Relaxed crystal structures

Ti11Fe25Ge12 (P4/mmm), relaxed in r2SCAN:
{"group": "P4/mmm", "cell": {"a": 5.728, "c": 17.18}, "sites": [["Fe", "1a", 0, 0, 0], ["Fe", "8r", 0.2467, 0.2467, 0.0821], ["Fe", "8r", 0.2502, 0.2502, 0.2495], ["Fe", "8r", 0.25, 0.25, 0.4165], ["Ti", "1c", 0.5, 0.5, 0], ["Ti", "4i", 0, 0.5, 0.1658], ["Ti", "2g", 0, 0, 0.333], ["Ti", "2h", 0.5, 0.5, 0.3328], ["Ti", "2e", 0, 0.5, 0.5], ["Ge", "2f", 0, 0.5, 0], ["Ge", "2g", 0, 0, 0.1666], ["Ge", "2h", 0.5, 0.5, 0.1649], ["Ge", "4i", 0, 0.5, 0.333], ["Ge", "1b", 0, 0, 0.5], ["Ge", "1d", 0.5, 0.5, 0.5]]}

Hf11Fe25Ge12 (P4/mmm), relaxed in r2SCAN:
{"group": "P4/mmm", "cell": {"a": 5.931, "c": 17.753}, "sites": [["Fe", "1a", 0, 0, 0], ["Fe", "8r", 0.2383, 0.2383, 0.0796], ["Fe", "8r", 0.2501, 0.2501, 0.2493], ["Fe", "8r", 0.2502, 0.2502, 0.4164], ["Hf", "1c", 0.5, 0.5, 0], ["Hf", "4i", 0, 0.5, 0.1653], ["Hf", "2g", 0, 0, 0.333], ["Hf", "2h", 0.5, 0.5, 0.3326], ["Hf", "2e", 0, 0.5, 0.5], ["Ge", "2f", 0, 0.5, 0], ["Ge", "2g", 0, 0, 0.1664], ["Ge", "2h", 0.5, 0.5, 0.1639], ["Ge", "4i", 0, 0.5, 0.3328], ["Ge", "1b", 0, 0, 0.5], ["Ge", "1d", 0.5, 0.5, 0.5]]}
